Relaxed point defects in ZnHfO3 (R3c)

Each is one defect in a periodic cell, named by the atoms that it adds and removes. Nearby atoms may have rearranged, and its site needn't be the most stable one. Unless it was free, the lattice is the bulk crystal's, which may come from another functional.

O in place of one Hf atom (Hf15O49Zn16, charge -2), loosely relaxed in r2SCAN:
80
Lattice="-5.2825 -9.1496 0 -10.565 0 0 -5.2825 -3.0499 -9.5517" pbc="T T T"
Hf -7.976 -7.559 -9.545
O -16.557 -10.587 -8.558
O -16.709 -7.848 -8.584
O -13.926 -6.003 -8.559
O -6.61 -4.843 -8.643
O -11.758 -4.395 -8.631
O -11.051 -10.639 -8.518
O -14.126 -9.127 -8.487
O -8.909 -9.034 -8.496
O -11.461 -7.836 -8.472
O -8.88 -6.117 -8.467
O -8.815 -3.179 -8.519
O -14.215 -2.939 -8.467
O -5.131 -2.86 -8.355
Zn -15.823 -6.081 -8.343
Zn -10.737 -6.019 -7.927
Zn -13.09 -10.748 -7.848
Zn -18.394 -10.546 -7.815
Hf -15.777 -9.141 -7.175
Hf -7.941 -4.655 -7.208
Hf -10.465 -9.062 -7.075
Hf -13.258 -4.579 -7.136
O -12.292 -9.363 -6.187
O -17.581 -9.349 -6.176
O -15.067 -7.547 -6.166
O -12.189 -6.028 -6.232
O -14.999 -4.69 -6.18
O -9.793 -4.739 -6.236
O -12.486 -2.965 -6.151
O -7.204 -2.967 -6.224
O -14.837 -10.613 -6.134
O -9.545 -10.559 -6.067
O -9.728 -7.543 -6.055
O -6.956 -6.001 -6.077
Zn -5.319 -3.02 -5.609
Zn -13.18 -7.662 -5.486
Zn -10.585 -3.051 -5.539
Zn -7.828 -7.658 -5.443
Hf -15.844 -6.122 -4.82
Hf -10.524 -6.065 -4.79
Hf -7.951 -1.536 -4.768
Hf -13.167 -1.513 -4.71
O -11.579 -7.542 -3.872
O -14.027 -6.232 -3.866
O -13.893 -9.072 -3.814
O -8.717 -9.043 -3.794
O -6.382 -7.489 -3.826
O -11.324 -4.49 -3.817
O -5.963 -4.48 -3.779
O -8.93 -3.055 -3.83
O -6.163 -1.718 -3.76
O -8.843 -6.163 -3.712
O -3.614 -2.969 -3.722
O -11.421 -1.686 -3.734
Zn -10.61 -9.147 -3.199
Zn -7.831 -4.563 -3.162
Zn -13.186 -4.594 -3.095
Zn -15.839 -9.219 -2.499
Hf -13.21 -7.618 -2.446
Hf -7.917 -7.61 -2.405
Hf -10.537 -3.077 -2.416
Hf -5.225 -3.056 -2.378
O -14.931 -7.716 -1.583
O -12.123 -9.073 -1.463
O -7.001 -9.06 -1.521
O -9.69 -1.589 -1.479
O -9.717 -7.749 -1.393
O -12.501 -6.001 -1.403
O -12.342 -3.272 -1.428
O -7.017 -3.247 -1.383
O -7.138 -6.033 -1.334
O -9.563 -4.527 -1.306
O -4.296 -4.547 -1.343
O -4.467 -1.486 -1.318
Zn -7.91 -1.494 -0.814
Zn -5.236 -6.275 -0.715
Zn -10.642 -6.101 -0.75
Zn -2.428 -1.467 -0.719
Hf -10.508 -9.138 -0.056
Hf -7.897 -4.616 -0.023

O in place of one Hf atom (Hf15O49Zn16, charge -4), loosely relaxed in r2SCAN:
80
Lattice="-5.2825 -9.1496 0 -10.565 0 0 -5.2825 -3.0499 -9.5517" pbc="T T T"
Hf -10.705 -3.103 -9.548
O -13.238 -3.518 -9.04
O -11.354 -10.474 -8.616
O -14.241 -9.067 -8.582
O -16.743 -7.752 -8.555
O -11.499 -7.791 -8.582
O -8.623 -6.048 -8.555
O -6.455 -4.456 -8.63
O -16.624 -10.583 -8.549
O -8.937 -9.021 -8.496
O -14.017 -6.107 -8.491
O -8.918 -3.18 -8.533
O -11.33 -4.629 -8.386
Zn -15.928 -5.968 -8.345
O -14.439 -2.98 -8.328
Zn -13.206 -10.711 -8.244
Zn -10.467 -6.254 -7.916
Zn -18.484 -10.564 -7.783
Hf -13.213 -4.602 -7.286
Hf -10.635 -9.201 -7.217
Hf -15.826 -9.112 -7.216
Hf -7.933 -4.526 -7.209
O -12.558 -2.929 -6.261
O -14.862 -10.588 -6.182
O -17.645 -9.301 -6.201
O -12.331 -9.276 -6.152
O -9.837 -7.489 -6.241
O -12.242 -5.999 -6.159
O -6.953 -5.966 -6.184
O -14.958 -4.735 -6.154
O -7.158 -2.949 -6.195
O -9.612 -10.569 -6.116
O -15.094 -7.599 -6.113
O -9.663 -4.636 -6.081
Zn -5.287 -3.086 -5.564
Zn -10.672 -3.001 -5.598
Zn -13.2 -7.62 -5.474
Zn -7.934 -7.582 -5.534
Hf -15.887 -6.13 -4.865
Hf -13.246 -10.662 -4.848
Hf -7.945 -10.647 -4.78
Hf -10.6 -6.057 -4.827
O -6.505 -7.431 -3.923
O -11.482 -1.867 -3.941
O -13.818 -9.069 -3.82
O -8.767 -9.083 -3.796
O -11.612 -7.482 -3.831
O -14.136 -6.237 -3.774
O -11.349 -4.533 -3.759
O -6.028 -4.491 -3.79
O -3.664 -2.977 -3.764
O -6.176 -1.714 -3.787
O -8.911 -6.24 -3.75
O -8.89 -2.957 -3.72
Zn -10.664 -9.1 -3.17
Zn -13.211 -4.588 -3.159
Zn -7.928 -4.623 -3.217
Hf -13.363 -7.654 -2.454
Hf -10.606 -2.95 -2.469
Hf -7.883 -7.69 -2.45
Hf -5.276 -3.047 -2.415
O -12.077 -9.084 -1.615
O -7.08 -9.07 -1.369
O -9.694 -7.818 -1.379
O -12.478 -6.031 -1.418
O -7.234 -5.994 -1.439
O -9.597 -4.476 -1.398
O -4.325 -4.526 -1.357
O -12.369 -3.237 -1.428
O -7.067 -3.179 -1.401
O -14.921 -7.716 -1.315
O -9.897 -1.553 -1.309
Zn -8.017 -1.469 -1.288
O -4.555 -1.509 -1.325
Zn -10.564 -6.135 -1.011
Zn -5.362 -6.18 -0.711
Zn -2.633 -1.526 -0.692
Zn -5.411 -9.117 -0.243
Hf -13.22 -4.61 -0.057
Hf -7.965 -4.548 -0.068

O in place of one Hf atom (Hf15O49Zn16, charge -6), loosely relaxed in r2SCAN:
80
Lattice="-5.2825 -9.1496 0 -10.565 0 0 -5.2825 -3.0499 -9.5517" pbc="T T T"
Hf -13.126 -7.645 -9.529
O -16.595 -10.607 -8.603
O -8.787 -3.242 -8.563
O -14.23 -9.108 -8.497
O -16.749 -7.787 -8.461
O -6.367 -4.603 -8.459
Zn -18.59 -10.619 -8.447
O -11.381 -10.469 -8.438
O -11.476 -7.716 -8.391
O -13.934 -6.147 -8.388
O -8.719 -6.072 -8.413
O -11.52 -4.49 -8.399
O -8.864 -8.881 -8.304
O -13.951 -3.26 -8.231
Zn -13.215 -10.738 -8.015
Zn -15.827 -6.061 -7.862
Zn -10.572 -6.089 -7.76
Hf -15.864 -9.206 -7.193
Hf -10.576 -9.19 -7.166
Hf -13.21 -4.617 -7.073
Hf -7.875 -4.599 -7.149
O -17.618 -9.448 -6.198
O -12.058 -6.091 -6.165
O -14.836 -10.656 -6.147
O -9.639 -10.633 -6.059
O -6.853 -6.006 -6.136
O -14.987 -4.877 -6.083
O -9.658 -4.754 -6.079
O -7.167 -2.979 -6.12
O -12.31 -9.267 -6.024
O -15.134 -7.686 -6.026
O -9.779 -7.581 -6.006
O -12.464 -3.133 -5.905
Zn -7.86 -7.671 -5.828
Zn -13.198 -7.585 -5.535
Zn -5.264 -3.179 -5.539
Zn -10.564 -3.094 -5.425
Hf -7.972 -10.678 -4.8
Hf -7.927 -1.529 -4.767
Hf -10.565 -6.129 -4.709
Hf -15.852 -6.299 -4.571
O -6.808 -7.627 -4.141
O -13.787 -6.157 -4.038
O -5.992 -4.573 -3.766
O -8.959 -3.011 -3.782
O -3.712 -2.994 -3.779
O -11.486 -1.702 -3.753
O -13.89 -9.124 -3.695
O -11.566 -7.543 -3.672
O -11.308 -4.492 -3.715
O -6.219 -1.789 -3.718
O -8.86 -9.233 -3.644
O -8.929 -6.081 -3.568
Zn -13.201 -4.507 -3.136
Zn -7.849 -4.525 -3.051
Zn -15.888 -9.234 -2.976
Zn -10.75 -9.228 -3.038
O -15.453 -7.26 -2.739
Hf -8.068 -7.647 -2.525
Hf -13.364 -7.488 -2.43
Hf -10.533 -3.092 -2.347
Hf -5.26 -3.1 -2.338
O -9.862 -1.453 -1.553
O -6.822 -8.88 -1.526
O -12.158 -9.062 -1.413
O -12.413 -5.912 -1.398
O -4.118 -4.467 -1.44
O -7.027 -3.443 -1.439
O -9.717 -7.833 -1.344
O -7.284 -6.166 -1.294
O -12.288 -3.104 -1.291
O -4.585 -1.522 -1.319
O -9.599 -4.486 -1.232
Zn -5.623 -7.282 -0.771
Zn -10.566 -6.159 -0.757
O -14.282 -7.77 -0.675
Zn -2.025 -1.285 -0.565
Zn -8.565 -0.633 -0.529
Hf -2.692 -4.511 -0.008
Hf -5.31 -0.131 -0.034

O in place of one Hf atom (Hf15O49Zn16, charge +3, atomic moments summing to 2.5 μB), loosely relaxed in r2SCAN:
80
Lattice="-5.2825 -9.1496 0 -10.565 0 0 -5.2825 -3.0499 -9.5517" pbc="T T T"
Hf -15.848 -12.184 -9.543
O -10.436 -11.929 -8.889
O -8.978 -9.055 -8.56
O -13.937 -5.902 -8.628
O -6.475 -4.751 -8.636
O -11.103 -10.772 -8.534
O -16.58 -10.564 -8.541
O -14.202 -9.093 -8.527
O -16.686 -7.782 -8.536
O -11.427 -7.824 -8.523
O -8.666 -6.016 -8.521
O -11.646 -4.475 -8.523
O -8.782 -3.215 -8.54
O -14.428 -2.881 -8.492
Zn -10.579 -6.082 -8.098
Zn -15.803 -6.098 -7.889
Zn -13.294 -10.708 -7.756
Zn -18.412 -10.515 -7.787
Hf -15.82 -9.126 -7.157
Hf -10.476 -9.053 -7.069
Hf -13.159 -4.7 -7.078
Hf -8.014 -4.591 -7.079
O -12.538 -2.947 -6.265
O -14.795 -10.601 -6.171
O -12.313 -9.383 -6.243
O -17.613 -9.336 -6.173
O -15.085 -7.502 -6.179
O -14.999 -4.74 -6.22
O -7.163 -2.982 -6.182
O -9.564 -10.564 -6.091
O -9.732 -7.529 -6.077
O -12.227 -6.116 -6.111
O -6.92 -6.004 -6.132
O -9.795 -4.704 -6.149
Zn -10.629 -2.976 -5.587
Zn -13.232 -7.742 -5.498
Zn -7.822 -7.642 -5.485
Zn -5.27 -3.058 -5.511
Hf -10.558 -6.098 -4.772
Hf -5.305 -6.095 -4.779
Hf -13.195 -1.561 -4.763
Hf -7.906 -1.538 -4.757
O -11.392 -1.762 -3.865
O -13.927 -9.058 -3.807
O -11.542 -7.617 -3.789
O -6.36 -7.542 -3.822
O -11.395 -4.549 -3.762
O -6.007 -4.47 -3.775
O -8.945 -2.972 -3.752
O -3.662 -2.998 -3.779
O -8.61 -9.077 -3.718
O -14.114 -6.302 -3.714
O -8.81 -6.175 -3.737
O -6.155 -1.669 -3.741
Zn -15.864 -9.151 -3.063
Zn -10.487 -9.192 -3.102
Zn -13.286 -4.612 -3.065
Zn -7.878 -4.504 -3.127
Hf -10.632 -3.176 -2.471
Hf -13.072 -7.651 -2.426
Hf -7.972 -7.487 -2.416
Hf -5.26 -3.032 -2.391
O -7.037 -9.229 -1.731
O -15.055 -7.601 -1.686
O -9.691 -1.421 -1.647
O -9.732 -7.795 -1.409
O -12.452 -6.021 -1.372
O -9.53 -4.516 -1.373
O -4.216 -4.469 -1.376
O -7.033 -3.274 -1.391
O -12.324 -3.2 -1.369
O -4.551 -1.428 -1.352
O -12.291 -9.093 -1.257
O -7.124 -6.075 -1.268
Zn -7.929 -1.615 -0.757
Zn -10.566 -6.106 -0.703
Zn -5.219 -6.043 -0.714
Zn -2.606 -1.495 -0.67
Hf -13.159 -4.567 -0.003
Hf -7.935 -4.596 -0.001

O in place of one Hf atom (Hf15O49Zn16, charge +1, atomic moments summing to 2.6 μB), loosely relaxed in r2SCAN:
80
Lattice="-5.2825 -9.1496 0 -10.565 0 0 -5.2825 -3.0499 -9.5517" pbc="T T T"
O -10.403 -11.942 -8.847
O -16.563 -10.572 -8.563
O -13.939 -5.921 -8.633
O -6.541 -4.847 -8.629
O -11.672 -4.462 -8.564
O -11.073 -10.8 -8.504
O -14.18 -9.099 -8.531
O -8.955 -9.038 -8.527
O -16.703 -7.802 -8.547
O -11.435 -7.841 -8.541
O -8.695 -6.045 -8.481
O -8.777 -3.224 -8.542
O -14.398 -2.884 -8.441
Zn -15.785 -6.137 -7.968
Zn -10.632 -6.087 -7.993
Zn -13.273 -10.725 -7.758
Zn -18.398 -10.508 -7.809
Hf -15.809 -9.138 -7.166
Hf -10.486 -9.055 -7.086
Hf -13.182 -4.674 -7.11
Hf -8.042 -4.609 -7.063
O -12.55 -2.936 -6.264
O -14.817 -10.62 -6.17
O -12.332 -9.381 -6.23
O -17.607 -9.328 -6.19
O -15.074 -7.508 -6.204
O -12.194 -6.084 -6.185
O -15.022 -4.741 -6.239
O -9.81 -4.705 -6.165
O -7.169 -2.98 -6.196
O -9.584 -10.562 -6.093
O -9.773 -7.506 -6.122
O -6.953 -6.014 -6.073
Zn -13.207 -7.693 -5.451
Zn -5.281 -3.053 -5.499
Zn -10.657 -2.995 -5.52
Zn -7.875 -7.652 -5.443
Hf -15.829 -6.118 -4.779
Hf -7.92 -10.66 -4.749
Hf -10.561 -6.09 -4.749
Hf -7.955 -1.544 -4.741
O -13.994 -9.074 -3.77
O -8.687 -9.016 -3.834
O -11.606 -7.596 -3.843
O -6.289 -7.584 -3.78
O -14.035 -6.247 -3.839
O -8.803 -6.22 -3.755
O -11.366 -4.521 -3.783
O -5.976 -4.482 -3.78
O -8.926 -3.042 -3.816
O -3.666 -2.971 -3.783
O -11.425 -1.761 -3.85
O -6.178 -1.678 -3.747
Zn -10.558 -9.146 -3.165
Zn -7.859 -4.566 -3.155
Zn -13.242 -4.578 -3.105
Zn -15.81 -9.122 -2.667
Hf -13.203 -7.607 -2.367
Hf -7.92 -7.606 -2.407
Hf -10.585 -3.087 -2.439
Hf -5.252 -3.024 -2.386
O -6.914 -9.105 -1.577
O -9.769 -1.474 -1.573
O -14.936 -7.661 -1.521
O -9.702 -7.799 -1.408
O -12.445 -5.999 -1.377
O -7.155 -6.023 -1.354
O -9.55 -4.507 -1.36
O -4.246 -4.48 -1.378
O -12.341 -3.218 -1.396
O -7.034 -3.233 -1.397
O -4.485 -1.443 -1.356
O -12.209 -9.088 -1.348
Zn -5.233 -6.127 -0.81
Zn -7.982 -1.548 -0.848
Zn -10.567 -6.113 -0.723
Zn -2.509 -1.448 -0.745
Hf -10.55 -9.155 -0.028
Hf -13.196 -4.553 -0.026
Hf -7.92 -4.596 -0.038

O in place of one Hf atom (Hf15O49Zn16, charge -1, atomic moments summing to 0.9 μB), loosely relaxed in r2SCAN:
80
Lattice="-5.2825 -9.1496 0 -10.565 0 0 -5.2825 -3.0499 -9.5517" pbc="T T T"
O -16.577 -10.571 -8.562
O -16.704 -7.814 -8.573
O -13.932 -5.994 -8.576
O -6.563 -4.731 -8.642
O -11.761 -4.414 -8.626
O -11.075 -10.765 -8.532
O -14.152 -9.116 -8.503
O -8.93 -9.072 -8.513
O -11.442 -7.837 -8.496
O -8.811 -6.112 -8.476
O -8.834 -3.189 -8.512
O -14.393 -2.905 -8.508
Zn -15.835 -6.052 -8.393
O -5.159 -2.826 -8.211
Zn -10.689 -6.022 -7.975
Zn -13.205 -10.743 -7.773
Zn -18.391 -10.544 -7.758
Hf -15.79 -9.11 -7.172
Hf -7.937 -4.639 -7.182
Hf -10.467 -9.037 -7.072
Hf -13.232 -4.656 -7.116
O -14.824 -10.606 -6.156
O -12.295 -9.38 -6.212
O -17.586 -9.324 -6.17
O -15.05 -7.549 -6.153
O -12.181 -6.06 -6.223
O -14.988 -4.68 -6.182
O -9.794 -4.728 -6.228
O -7.182 -2.975 -6.206
O -12.523 -2.94 -6.241
O -9.546 -10.561 -6.094
O -9.734 -7.538 -6.075
O -6.946 -5.999 -6.084
Zn -13.176 -7.689 -5.463
Zn -10.616 -3.028 -5.549
Zn -5.304 -3.028 -5.486
Zn -7.832 -7.632 -5.424
Hf -15.837 -6.121 -4.829
Hf -10.518 -6.064 -4.783
Hf -7.949 -1.545 -4.759
Hf -7.895 -10.649 -4.72
O -11.574 -7.552 -3.874
O -13.902 -9.078 -3.801
O -8.711 -9.045 -3.798
O -6.361 -7.491 -3.814
O -14.031 -6.233 -3.846
O -11.338 -4.496 -3.827
O -5.958 -4.475 -3.779
O -8.922 -3.054 -3.821
O -11.411 -1.731 -3.797
O -6.154 -1.706 -3.761
O -8.827 -6.182 -3.726
O -3.624 -2.965 -3.742
Zn -10.602 -9.138 -3.159
Zn -7.834 -4.575 -3.177
Zn -13.194 -4.588 -3.1
Zn -15.808 -9.203 -2.52
Hf -13.197 -7.611 -2.438
Hf -7.907 -7.625 -2.402
Hf -10.54 -3.083 -2.422
Hf -5.225 -3.041 -2.375
O -6.973 -9.081 -1.541
O -14.912 -7.715 -1.538
O -9.706 -1.588 -1.474
O -12.143 -9.08 -1.442
O -9.716 -7.776 -1.401
O -12.472 -6.003 -1.4
O -4.269 -4.531 -1.36
O -12.331 -3.261 -1.408
O -7.01 -3.263 -1.39
O -7.127 -6.053 -1.316
O -9.549 -4.535 -1.326
O -4.48 -1.48 -1.314
Zn -7.899 -1.532 -0.861
Zn -5.216 -6.216 -0.785
Zn -10.609 -6.113 -0.761
Zn -2.455 -1.461 -0.714
Hf -10.529 -9.13 -0.04
Hf -7.899 -4.625 -0.03
Hf -2.669 -4.541 -0.003

O in place of one Hf atom (Hf15O49Zn16, charge -3, atomic moments summing to 0.9 μB), loosely relaxed in r2SCAN:
80
Lattice="-5.2825 -9.1496 0 -10.565 0 0 -5.2825 -3.0499 -9.5517" pbc="T T T"
O -13.346 -3.519 -9.007
O -16.624 -10.592 -8.558
O -11.343 -10.473 -8.623
O -14.234 -9.065 -8.578
O -16.745 -7.759 -8.554
O -11.488 -7.76 -8.575
O -8.634 -6.022 -8.574
O -6.432 -4.444 -8.63
O -8.939 -9.027 -8.516
O -14.018 -6.112 -8.477
O -8.888 -3.179 -8.541
O -11.384 -4.583 -8.407
O -14.49 -2.938 -8.4
Zn -15.94 -5.985 -8.29
Zn -13.197 -10.695 -8.239
Zn -10.474 -6.205 -7.896
Zn -18.466 -10.539 -7.773
Hf -10.629 -9.18 -7.22
Hf -15.815 -9.117 -7.219
Hf -13.214 -4.676 -7.218
Hf -7.927 -4.518 -7.199
O -12.583 -2.94 -6.289
O -14.862 -10.598 -6.182
O -17.638 -9.308 -6.206
O -12.329 -9.287 -6.161
O -9.821 -7.486 -6.238
O -6.93 -5.974 -6.208
O -14.96 -4.725 -6.155
O -7.152 -2.957 -6.183
O -9.599 -10.566 -6.143
O -15.091 -7.595 -6.116
O -12.235 -6.033 -6.144
O -9.679 -4.652 -6.107
Zn -7.918 -7.588 -5.558
Zn -10.685 -3.003 -5.612
Zn -5.282 -3.065 -5.533
Zn -13.205 -7.655 -5.443
Hf -13.248 -10.667 -4.852
Hf -15.885 -6.131 -4.857
Hf -7.949 -10.648 -4.786
Hf -10.579 -6.071 -4.804
O -11.484 -1.875 -3.953
O -6.503 -7.444 -3.932
O -13.812 -9.07 -3.816
O -8.751 -9.087 -3.787
O -11.599 -7.497 -3.817
O -14.133 -6.245 -3.773
O -11.344 -4.539 -3.763
O -6.034 -4.496 -3.792
O -3.671 -2.984 -3.783
O -6.17 -1.716 -3.792
O -8.894 -6.233 -3.737
O -8.891 -2.945 -3.709
Zn -10.653 -9.118 -3.157
Zn -13.211 -4.588 -3.161
Zn -7.932 -4.607 -3.198
Hf -7.876 -7.677 -2.456
Hf -10.61 -2.951 -2.474
Hf -13.364 -7.653 -2.448
Hf -5.274 -3.058 -2.422
O -12.101 -9.095 -1.578
O -7.068 -9.081 -1.361
O -9.693 -7.81 -1.388
O -12.483 -6.032 -1.418
O -7.22 -5.999 -1.429
O -9.589 -4.469 -1.398
O -4.315 -4.526 -1.369
O -12.37 -3.233 -1.433
O -7.065 -3.176 -1.402
O -14.944 -7.742 -1.321
O -9.899 -1.542 -1.295
Zn -8.023 -1.478 -1.31
O -4.552 -1.494 -1.349
Zn -10.568 -6.121 -1.017
Zn -5.343 -6.172 -0.71
Zn -2.643 -1.541 -0.685
Zn -5.457 -9.11 -0.254
Hf -13.216 -4.606 -0.061
Hf -7.961 -4.548 -0.069
Hf -5.374 -0.031 -0.009

O in place of one Hf atom (Hf15O49Zn16, charge -5, atomic moments summing to 0.9 μB), loosely relaxed in r2SCAN:
80
Lattice="-5.2825 -9.1496 0 -10.565 0 0 -5.2825 -3.0499 -9.5517" pbc="T T T"
O -12.546 -4.046 -9.251
Zn -13.185 -10.691 -9.012
Zn -18.752 -10.756 -8.808
O -16.772 -10.599 -8.622
O -11.326 -10.468 -8.551
O -14.324 -9.09 -8.617
O -8.871 -3.175 -8.573
O -8.972 -8.959 -8.495
O -16.781 -7.766 -8.525
O -11.538 -7.748 -8.537
O -8.642 -6.01 -8.527
O -6.391 -4.489 -8.512
O -14.012 -6.151 -8.412
O -14.511 -3.084 -8.124
O -11.065 -4.484 -7.959
Zn -10.464 -6.297 -7.884
Zn -15.92 -6.05 -7.927
Hf -13.189 -4.518 -7.34
Hf -15.939 -9.218 -7.211
Hf -10.647 -9.17 -7.173
Hf -7.971 -4.452 -7.192
Zn -5.234 -3.053 -6.619
O -15.213 -7.605 -6.161
O -9.824 -7.453 -6.204
O -6.976 -5.953 -6.179
O -14.992 -4.828 -6.209
O -7.123 -2.949 -6.154
O -14.939 -10.605 -6.132
O -17.657 -9.285 -6.114
O -12.337 -9.199 -6.094
O -12.261 -5.982 -6.111
O -12.572 -3.023 -6.096
O -9.738 -10.49 -5.988
O -9.593 -4.601 -5.959
Zn -13.317 -7.564 -5.645
Zn -7.91 -7.588 -5.567
Zn -10.695 -3.002 -5.454
Hf -7.998 -10.688 -4.852
Hf -13.245 -10.643 -4.903
Hf -5.366 -6.059 -4.831
Hf -10.608 -6.025 -4.805
O -6.486 -7.447 -3.893
O -13.853 -9.027 -3.839
O -11.589 -7.436 -3.802
O -14.171 -6.2 -3.773
O -11.571 -1.806 -3.83
O -8.79 -9.117 -3.713
O -8.919 -6.236 -3.671
O -6.111 -4.579 -3.686
O -11.329 -4.487 -3.724
O -3.661 -2.979 -3.688
O -8.947 -2.892 -3.728
O -6.339 -1.683 -3.611
Zn -10.69 -9.119 -3.264
Zn -13.198 -4.564 -3.151
Zn -8.019 -4.551 -3.149
Hf -7.878 -7.704 -2.488
Hf -13.319 -7.619 -2.549
Hf -5.287 -3.099 -2.486
Hf -10.626 -2.874 -2.425
O -12.019 -8.927 -1.685
Zn -7.87 -1.478 -1.532
O -12.473 -5.95 -1.438
O -9.599 -4.461 -1.415
O -7.1 -3.31 -1.446
O -12.365 -3.151 -1.358
O -9.764 -1.486 -1.353
O -9.617 -7.788 -1.255
O -7.225 -6.134 -1.27
O -4.332 -4.537 -1.335
O -4.627 -1.566 -1.256
O -7.05 -8.981 -1.202
O -14.647 -7.723 -1.048
Zn -10.571 -6.116 -0.949
Zn -5.316 -6.192 -0.66
Zn -2.67 -1.487 -0.657
Zn -10.572 -0.112 -0.142
Hf -8.016 -4.522 -0.031
Hf -2.646 -4.545 -0.039
Hf -5.424 -0.076 -0.031

Zn in place of one O atom (Hf16O47Zn17, charge +4), loosely relaxed in r2SCAN:
80
Lattice="-5.2825 -9.1496 0 -10.565 0 0 -5.2825 -3.0499 -9.5517" pbc="T T T"
Hf -18.463 -7.609 -9.527
Hf -13.243 -7.598 -9.532
Hf -10.643 -3.049 -9.54
O -11.64 -4.543 -8.6
O -6.334 -4.362 -8.557
O -16.631 -10.609 -8.496
O -14.112 -9.192 -8.47
O -8.968 -9.064 -8.477
O -11.414 -7.926 -8.535
O -16.735 -7.685 -8.46
O -13.98 -6.08 -8.473
O -8.687 -5.983 -8.502
O -14.132 -3.241 -8.504
O -8.837 -3.004 -8.427
Zn -18.54 -10.714 -7.986
Zn -10.598 -6.109 -8.001
Zn -15.895 -5.97 -7.919
Hf -15.902 -9.095 -7.295
Zn -13.383 -10.603 -7.214
Hf -13.193 -4.6 -7.159
Hf -7.943 -4.54 -7.177
Hf -10.44 -8.968 -7.005
O -9.561 -10.608 -6.203
O -12.11 -6.083 -6.205
O -6.835 -5.923 -6.197
O -14.967 -4.732 -6.175
O -12.465 -2.99 -6.163
O -17.544 -9.314 -6.088
O -12.251 -9.348 -6.107
O -9.676 -7.484 -6.06
O -9.683 -4.674 -6.133
O -7.188 -2.901 -6.097
O -15.092 -7.641 -6.044
O -14.903 -10.465 -5.931
Zn -7.751 -7.564 -5.748
Zn -5.27 -3.051 -5.595
Zn -10.577 -3.021 -5.586
Zn -13.179 -7.631 -5.516
Hf -15.782 -6.01 -4.794
Hf -10.56 -6.04 -4.767
Hf -13.236 -1.592 -4.805
Hf -7.83 -1.554 -4.54
Zn -15.782 -9.201 -4.27
O -6.276 -7.57 -3.926
O -3.66 -3.018 -3.77
O -11.459 -1.694 -3.766
O -8.688 -9.149 -3.742
O -13.907 -9.045 -3.732
O -11.568 -7.479 -3.702
O -14.08 -6.253 -3.738
O -8.794 -6.217 -3.707
O -11.316 -4.497 -3.717
O -6.016 -4.492 -3.713
O -8.911 -2.986 -3.705
O -6.095 -1.637 -3.635
Zn -10.561 -9.069 -3.076
Zn -13.204 -4.594 -3.09
Zn -7.893 -4.558 -3.092
Hf -7.818 -7.68 -2.703
Hf -13.29 -7.61 -2.368
Hf -10.581 -3.048 -2.433
Hf -5.203 -3.04 -2.368
O -12.185 -9.041 -1.362
O -9.626 -7.803 -1.378
O -12.485 -5.991 -1.364
O -9.509 -4.524 -1.379
O -9.651 -1.566 -1.36
Zn -10.585 -6.116 -1.274
O -4.198 -4.473 -1.347
O -6.985 -3.322 -1.337
O -12.288 -3.19 -1.325
O -4.515 -1.441 -1.278
O -6.989 -8.936 -1.169
O -14.967 -7.694 -1.185
O -7.194 -6.203 -1.24
Zn -5.266 -5.985 -0.764
Zn -7.75 -1.595 -0.772
Zn -2.619 -1.54 -0.787
Hf -10.401 -0.207 -0.245
Zn -8.089 -7.646 -0.061

Zn in place of one O atom (Hf16O47Zn17, charge -2), loosely relaxed in r2SCAN:
80
Lattice="-5.2825 -9.1496 0 -10.565 0 0 -5.2825 -3.0499 -9.5517" pbc="T T T"
Hf -18.412 -7.624 -9.52
Hf -10.56 -3.073 -9.535
Zn -12.078 -10.126 -9.365
O -14.378 -8.908 -8.614
O -6.396 -4.459 -8.572
O -14.117 -3.217 -8.581
O -16.577 -10.607 -8.493
O -8.698 -6.078 -8.497
O -14.032 -5.93 -8.501
O -11.603 -4.51 -8.501
O -8.812 -9.028 -8.433
O -11.654 -7.755 -8.399
O -16.768 -7.682 -8.39
O -8.931 -3.386 -8.435
Zn -18.499 -10.726 -7.941
Zn -10.604 -6.14 -7.924
Zn -15.889 -5.991 -7.908
Zn -13.217 -10.93 -7.644
Hf -10.594 -9.164 -7.202
Hf -15.828 -9.104 -7.176
Hf -13.234 -4.545 -7.179
Hf -7.952 -4.663 -7.128
O -9.854 -7.471 -6.254
O -14.717 -10.581 -6.19
O -9.562 -10.604 -6.164
O -12.479 -2.918 -6.21
O -17.575 -9.259 -6.092
O -15.042 -7.563 -6.077
O -12.217 -5.976 -6.108
O -6.874 -6.05 -6.092
O -14.989 -4.728 -6.138
O -9.687 -4.673 -6.065
O -7.2 -3.067 -6.049
O -12.19 -9.312 -5.949
Zn -13.14 -7.65 -5.619
Zn -10.577 -2.976 -5.553
Zn -7.982 -7.628 -5.457
Zn -5.279 -3.053 -5.468
Hf -7.923 -10.647 -4.794
Hf -10.555 -6.091 -4.782
Hf -15.793 -6.125 -4.741
Hf -7.866 -1.54 -4.694
O -11.349 -1.756 -3.944
O -13.909 -9.078 -3.792
O -8.635 -9.069 -3.77
O -11.486 -7.585 -3.779
O -8.771 -6.365 -3.842
O -6.214 -7.516 -3.668
O -14.025 -6.222 -3.711
O -11.307 -4.527 -3.727
O -5.974 -4.486 -3.75
O -8.882 -3.006 -3.678
O -3.649 -2.949 -3.746
O -6.11 -1.722 -3.71
Zn -7.907 -4.665 -3.264
Zn -15.798 -9.193 -3.177
Zn -10.482 -9.182 -3.092
Zn -13.194 -4.52 -3.108
Hf -13.065 -7.618 -2.448
Hf -10.581 -3.025 -2.392
Hf -7.787 -7.653 -2.255
Hf -5.288 -3.096 -2.319
O -6.81 -9.415 -1.722
O -7.517 -5.708 -1.568
O -14.722 -8.026 -1.487
O -12.093 -9.092 -1.409
O -9.65 -7.859 -1.371
O -12.376 -3.239 -1.41
O -9.828 -1.467 -1.35
O -12.385 -6.072 -1.281
O -4.23 -4.566 -1.345
O -7.007 -3.046 -1.267
O -4.507 -1.491 -1.334
O -9.749 -4.382 -1.243
Zn -4.854 -6.32 -0.702
Zn -10.448 -6.152 -0.723
Zn -2.635 -1.555 -0.712
Zn -7.977 -1.377 -0.711
Hf -5.406 -9.068 -0.142
Hf -8.015 -4.419 -0.052
